Relaxed structures: P-4m2 Si3Ge(110) [diamond structure (100)] on Fd-3m Ge(100)

1 cell of Si3Ge(110) on 2 of Ge(100), with [001] along [001]; the film is strained by +3.4% and +2.9% in the plane and −2.9% along its normal. The learned potential PET-MAD placed the film on the substrate, for up to three pairs of terminations. DFT then relaxed up to 6 Å on each side of the interface, with the rest of the substrate held and the rest of the film rigid, and the same atoms of each slab alone.

The interface (Ge41H8Si27), relaxed in r2SCAN+rVV10:
76
Lattice="4.0008 4.0008 0 -4.0008 4.0008 0 0 0 61.44" pbc="T T F"
H -1.188 2.007 6.778
H 1.194 2.016 6.773
H -1.188 6.008 6.778
H 1.194 6.016 6.773
Ge 0.005 2.009 7.717
Ge 0.005 6.01 7.717
Ge 0.003 0.008 9.095
Ge 0.003 4.009 9.095
Ge -1.997 4.005 10.504
Ge 2.004 4.005 10.504
Ge -2 2.005 11.925
Ge 2.001 2.005 11.925
Ge 0 2 13.342
Ge 0 6.001 13.342
Ge 0 0 14.756
Ge 0 4.001 14.756
Ge -2 4.001 16.171
Ge 2 4.001 16.171
Ge -2 2 17.585
Ge 2 2 17.585
Ge 0 2 19
Ge 0 6.001 19
Ge 0 0 20.414
Ge 0 4.001 20.414
Ge -2 4.001 21.829
Ge 2 4.001 21.829
Ge -2 2 23.243
Ge 2 2 23.243
Ge -0.022 2 24.615
Ge 0.026 6 24.701
Ge 0.001 0.065 26.092
Ge -0.006 3.935 26.093
Ge 2.007 3.845 27.527
Ge -1.995 4.164 27.543
Ge 1.52 6 28.601
Ge -0.895 6.034 29.337
Si -0.899 1.962 30.288
Si 3.425 3.849 31.13
Ge -0.558 4.129 31.115
Si -2.596 3.907 32.464
Si 1.445 4.02 32.478
Ge 1.387 1.961 33.791
Si 1.428 5.968 33.84
Si -0.583 5.99 35.144
Si -0.604 1.941 35.168
Ge -0.592 3.966 36.484
Si 3.41 3.965 36.501
Si -2.603 3.937 37.822
Si 1.422 3.993 37.821
Ge 1.409 1.966 39.141
Si 1.41 5.965 39.157
Si -0.603 1.936 40.479
Si -0.579 5.994 40.477
Ge -0.592 3.966 41.798
Si 3.41 3.965 41.814
Si -2.603 3.937 43.136
Si 1.422 3.993 43.134
Ge 1.409 1.966 44.455
Si 1.41 5.965 44.471
Si -0.603 1.936 45.793
Si -0.579 5.994 45.791
Ge -0.592 3.966 47.112
Si 3.41 3.965 47.128
Si -2.613 3.946 48.447
Si 1.433 3.987 48.455
Ge 1.412 1.957 49.789
Si 1.413 5.975 49.773
Si -0.62 1.96 51.115
Si -0.554 5.971 51.114
Ge -0.474 3.965 52.446
Si 3.345 3.965 52.396
H -3.491 3.99 53.319
H -1.647 3.995 53.428
Si 1.474 3.93 53.773
H 1.477 2.707 54.625
H 1.474 5.124 54.664

The strained slab of P-4m2 Si3Ge(110) [diamond structure (100)] alone (Ge9H4Si27), relaxed in r2SCAN+rVV10:
40
Lattice="4.0008 4.0008 0 -4.0008 4.0008 0 0 0 38.4" pbc="T T F"
Si -1.743 1.857 6.959
Ge -0.636 3.449 8.268
Si 3.352 4.448 8.374
Si 1.363 3.945 9.601
Si -2.646 3.97 9.594
Si 1.282 5.959 10.932
Ge 1.405 1.956 10.99
Si -0.687 1.933 12.258
Si -0.622 5.988 12.347
Ge -0.654 3.961 13.632
Si 3.348 3.96 13.648
Si -2.666 3.931 14.97
Si 1.359 3.988 14.968
Ge 1.346 1.96 16.289
Si 1.348 5.96 16.305
Si -0.665 1.931 17.627
Si -0.641 5.988 17.625
Ge -0.654 3.961 18.946
Si 3.348 3.96 18.962
Si -2.666 3.931 20.284
Si 1.359 3.988 20.282
Ge 1.346 1.96 21.603
Si 1.348 5.96 21.619
Si -0.665 1.931 22.941
Si -0.641 5.988 22.939
Ge -0.654 3.961 24.259
Si 3.348 3.96 24.276
Si -2.675 3.941 25.594
Si 1.371 3.982 25.603
Ge 1.35 1.952 26.936
Si 1.35 5.97 26.92
Si -0.682 1.955 28.263
Si -0.617 5.966 28.262
Si 3.282 3.96 29.544
Ge -0.536 3.96 29.594
H -3.553 3.985 30.466
H -1.71 3.99 30.575
Si 1.412 3.925 30.921
H 1.414 2.702 31.773
H 1.411 5.119 31.812
